Relaxed structures: Ibam SiSe2(010) on R-3m RbSmO2(10-14)

4 cells of SiSe2(010) on 5 of RbSmO2(10-14), with [10-1] along [3-2-1-1]; the film is strained by +1.7% and −3.8% in the plane and +1.4% along its normal. The learned potential PET-MAD placed the film on the substrate, for up to three pairs of terminations. DFT then relaxed up to 6 Å on each side of the interface, with the rest of the substrate held and the rest of the film rigid, and the same atoms of each slab alone.

The interface (70 O, 35 Rb, 64 Se, 32 Si and 35 Sm atoms), relaxed in r2SCAN+rVV10:
236
Lattice="3.572 7.7012 0 -14.2881 7.7012 0 0 0 50.4" pbc="T T F"
Rb -7.135 5.52 7.107
Rb -3.563 5.52 7.107
Rb 0.009 5.52 7.107
Rb -10.707 13.221 7.107
Rb -7.135 13.221 7.107
O -12.505 7.98 7.359
O -8.933 7.98 7.359
O -5.361 7.98 7.359
O -1.789 7.98 7.359
O 1.783 7.98 7.359
Sm -0.003 1.642 7.599
Sm -10.719 9.343 7.599
Sm -7.147 9.343 7.599
Sm -3.575 9.343 7.599
Sm -0.003 9.343 7.599
O -5.358 3.217 7.704
O -1.786 3.217 7.704
O -12.502 10.918 7.704
O -8.93 10.918 7.704
O -5.358 10.918 7.704
O 0 1.85 9.755
O -10.716 9.552 9.755
O -7.144 9.552 9.755
O -3.572 9.552 9.755
O 0 9.552 9.755
Sm -5.36 3.369 9.963
Sm -1.788 3.369 9.963
Rb -12.498 7.115 9.977
Rb -8.926 7.115 9.977
Rb -5.354 7.115 9.977
Rb -1.782 7.115 9.977
Rb 1.79 7.115 9.977
Sm -12.504 11.07 9.963
Sm -8.932 11.07 9.963
Sm -5.36 11.07 9.963
O -7.145 4.831 10.247
O -3.573 4.831 10.247
O -0.001 4.831 10.247
O -10.717 12.532 10.247
O -7.145 12.532 10.247
O -5.358 3.377 12.278
O -1.786 3.377 12.278
O -12.502 11.078 12.278
O -8.93 11.078 12.278
O -5.358 11.078 12.278
Rb 0 1.074 12.518
Sm -7.144 4.925 12.518
Sm -3.572 4.925 12.518
Sm 0 4.924 12.518
Rb -10.716 8.775 12.518
Rb -7.144 8.775 12.518
Rb -3.572 8.775 12.518
Rb 0 8.775 12.518
Sm -10.716 12.626 12.518
Sm -7.144 12.626 12.518
O -8.93 6.472 12.757
O -5.358 6.472 12.757
O -1.786 6.472 12.757
O 1.786 6.472 12.757
O -8.93 14.173 12.757
O -7.144 5.034 14.891
O -3.572 5.034 14.891
O 0 5.034 14.891
O -10.716 12.735 14.891
O -7.144 12.735 14.891
Rb -1.786 2.731 15.13
Sm -8.93 6.581 15.13
Sm -5.358 6.581 15.13
Sm -1.786 6.581 15.13
Sm 1.786 6.581 15.13
Rb -12.502 10.432 15.13
Rb -8.93 10.432 15.13
Rb -5.358 10.432 15.13
Rb -1.786 10.432 15.13
Sm -8.93 14.282 15.13
O 0 0.428 15.369
O -10.716 8.129 15.369
O -7.144 8.129 15.369
O -3.572 8.129 15.369
O 0 8.129 15.369
O -8.93 6.69 17.503
O -5.358 6.69 17.503
O -1.786 6.69 17.503
O 1.786 6.69 17.503
O -8.93 14.391 17.503
Sm 0 0.537 17.742
Rb -7.144 4.388 17.742
Rb -3.572 4.388 17.742
Rb 0 4.388 17.742
Sm -10.716 8.238 17.742
Sm -7.144 8.238 17.742
Sm -3.572 8.238 17.742
Sm 0 8.238 17.742
Rb -10.716 12.089 17.742
Rb -7.144 12.089 17.742
O -1.786 2.085 17.982
O -12.502 9.786 17.982
O -8.93 9.786 17.982
O -5.358 9.786 17.982
O -1.786 9.786 17.982
O -0.001 0.639 20.117
O -10.715 8.34 20.117
O -7.144 8.342 20.116
O -3.571 8.345 20.115
O -0.003 8.341 20.119
Rb -8.93 6.07 20.338
Rb -5.354 6.065 20.313
Rb -1.776 6.066 20.341
Sm -1.789 2.138 20.383
Rb 1.787 6.078 20.377
Sm -12.505 9.844 20.374
Sm -1.78 9.849 20.365
Sm -8.931 9.855 20.363
Sm -5.36 9.852 20.359
Rb -8.946 13.771 20.353
O -3.57 3.731 20.6
O 0 3.731 20.612
O -10.719 11.429 20.61
O -7.145 11.436 20.597
O -3.572 11.435 20.576
O -1.802 2.322 22.711
O -12.506 10.007 22.698
O -8.915 10.001 22.688
O -5.339 10.016 22.684
O -1.795 10.033 22.702
Sm -7.132 3.909 22.808
Sm -3.575 3.937 22.84
Sm -0.003 3.903 22.84
Sm -7.155 11.607 22.841
Sm -10.717 11.59 22.854
O -1.779 5.346 23.036
O -5.376 5.375 22.99
O 1.795 5.327 23.09
O -8.946 5.358 23.059
Rb -10.696 7.726 23.098
Rb -7.137 7.745 23.143
Rb -3.595 7.73 23.102
O -8.932 13.035 23.062
Rb -0.034 7.761 23.235
Rb -14.268 7.712 23.264
Se -7.711 5.305 25.712
Se -6.48 10.104 25.76
Se 0.895 6.077 26.214
Se -9.99 11.52 26.207
Se -0.858 1.733 26.298
Se -4.237 3.889 26.287
Se -2.644 7.448 26.399
Se -11.613 8.004 26.378
Si -5.316 11.593 27.053
Si -8.076 10.812 27.228
Si -6.165 4.634 27.266
Si -3.492 5.655 27.506
Si 1.8 7.721 27.504
Si -10.735 9.786 27.485
Si -0.833 6.728 27.556
Si -13.396 8.729 27.572
Se -6.995 12.479 28.33
Se -3.696 10.681 28.38
Se -5.37 6.325 28.59
Se -8.846 9.119 28.555
Se -10.716 14.697 28.737
Se -1.712 5.013 28.769
Se 0.049 8.447 28.755
Se -12.494 10.435 28.777
Se -0.889 2.171 31.079
Se -4.412 3.646 31.078
Se 0.946 5.571 31.078
Se -8.033 6.022 31.079
Se -11.556 7.496 31.078
Se -2.675 7.947 31.079
Se -6.198 9.421 31.078
Se -9.819 11.798 31.079
Si -2.651 2.91 32.313
Si 0.029 3.871 32.281
Si -9.795 6.76 32.313
Si -7.116 7.721 32.281
Si -4.437 8.685 32.313
Si -1.758 9.647 32.281
Si -11.581 12.536 32.313
Si -8.902 13.497 32.281
Se -1.734 4.609 33.516
Se -5.353 6.984 33.514
Se -8.878 8.459 33.516
Se 0.005 8.909 33.514
Se -3.52 10.384 33.516
Se -12.497 10.834 33.514
Se -7.139 12.759 33.514
Se -10.664 14.235 33.516
Se -0.84 1.72 35.965
Se -4.461 4.097 35.965
Se -7.984 5.571 35.965
Se 0.897 6.022 35.965
Se -2.626 7.496 35.965
Se -11.605 7.947 35.965
Se -6.247 9.873 35.965
Se -9.77 11.347 35.965
Si -6.223 4.835 37.199
Si -3.544 5.796 37.168
Si -0.865 6.76 37.199
Si 1.814 7.721 37.168
Si -13.367 8.685 37.199
Si -10.688 9.647 37.168
Si -8.009 10.611 37.199
Si -5.33 11.572 37.168
Se -1.781 5.058 38.4
Se -5.306 6.534 38.402
Se 0.052 8.459 38.402
Se -8.925 8.909 38.4
Se -12.45 10.384 38.402
Se -3.567 10.834 38.4
Se -7.092 12.31 38.402
Se -10.711 14.685 38.4
Se -0.888 2.183 40.859
Se -4.425 3.627 40.861
Se 0.933 5.552 40.861
Se -8.032 6.034 40.859
Se -11.569 7.477 40.861
Se -2.674 7.959 40.859
Se -6.211 9.402 40.861
Se -9.818 11.81 40.859
Si -2.657 2.904 42.089
Si 0.022 3.868 42.084
Si -9.801 6.754 42.089
Si -7.122 7.718 42.084
Si -4.443 8.68 42.089
Si -1.764 9.643 42.084
Si -11.587 12.53 42.089
Si -8.908 13.494 42.084
Se -1.743 4.577 43.324
Se -5.354 7.003 43.317
Se -8.887 8.427 43.324
Se 0.004 8.929 43.317
Se -3.529 10.353 43.324
Se -12.498 10.854 43.317
Se -7.141 12.779 43.317
Se -10.673 14.203 43.324

The strained slab of Ibam SiSe2(010) alone (64 Se and 32 Si atoms), relaxed in r2SCAN+rVV10:
96
Lattice="3.572 7.7012 0 -14.2881 7.7012 0 0 0 30.24" pbc="T T F"
Se -0.85 1.689 6.542
Se -4.469 4.133 6.542
Se -7.995 5.543 6.541
Se 0.891 6.055 6.542
Se -2.634 7.465 6.541
Se -11.612 7.983 6.542
Se -6.257 9.912 6.538
Se -9.783 11.319 6.543
Si -6.232 4.838 7.785
Si -3.551 5.799 7.779
Si -0.871 6.761 7.786
Si 1.806 7.723 7.78
Si -13.376 8.687 7.786
Si -10.697 9.651 7.78
Si -8.018 10.616 7.785
Si -5.339 11.577 7.778
Se -1.78 5.069 9.007
Se -5.321 6.529 9.007
Se 0.036 8.454 9.007
Se -8.925 8.922 9.005
Se -12.468 10.379 9.008
Se -3.569 10.846 9.005
Se -7.109 12.307 9.007
Se -10.712 14.695 9.007
Se -0.891 2.174 11.461
Se -4.415 3.649 11.46
Se 0.944 5.574 11.46
Se -8.035 6.025 11.461
Se -11.559 7.499 11.46
Se -2.677 7.95 11.461
Se -6.201 9.424 11.46
Se -9.821 11.801 11.461
Si -2.653 2.913 12.694
Si 0.026 3.874 12.663
Si -9.797 6.763 12.694
Si -7.118 7.724 12.663
Si -4.439 8.688 12.694
Si -1.76 9.65 12.663
Si -11.583 12.539 12.694
Si -8.904 13.5 12.663
Se -1.736 4.611 13.898
Se -5.355 6.987 13.895
Se -8.88 8.462 13.898
Se 0.003 8.912 13.895
Se -3.522 10.387 13.898
Se -12.499 10.837 13.895
Se -7.141 12.762 13.895
Se -10.666 14.238 13.898
Se -0.842 1.723 16.346
Se -4.463 4.1 16.347
Se -7.987 5.574 16.346
Se 0.895 6.025 16.347
Se -2.628 7.499 16.346
Se -11.607 7.95 16.347
Se -6.249 9.876 16.347
Se -9.773 11.35 16.346
Si -3.546 5.799 17.55
Si 1.812 7.724 17.55
Si -10.69 9.65 17.55
Si -5.332 11.575 17.55
Si -6.225 4.838 17.581
Si -0.867 6.763 17.581
Si -13.369 8.688 17.581
Si -8.011 10.614 17.581
Se -1.783 5.061 18.782
Se -5.308 6.537 18.784
Se 0.05 8.462 18.784
Se -8.927 8.912 18.782
Se -12.452 10.387 18.784
Se -3.569 10.837 18.782
Se -7.094 12.312 18.784
Se -10.713 14.688 18.782
Se -0.89 2.186 21.241
Se -4.427 3.63 21.243
Se 0.931 5.555 21.243
Se -8.034 6.037 21.241
Se -11.571 7.48 21.243
Se -2.676 7.962 21.241
Se -6.213 9.405 21.243
Se -9.82 11.813 21.241
Si -2.659 2.907 22.471
Si 0.02 3.87 22.465
Si -9.803 6.757 22.471
Si -7.124 7.721 22.465
Si -4.445 8.683 22.471
Si -1.766 9.646 22.465
Si -11.589 12.533 22.471
Si -8.91 13.497 22.465
Se -1.745 4.58 23.705
Se -5.357 7.006 23.699
Se -8.889 8.43 23.705
Se 0.001 8.931 23.699
Se -3.531 10.356 23.705
Se -12.501 10.857 23.699
Se -7.143 12.782 23.699
Se -10.675 14.206 23.705
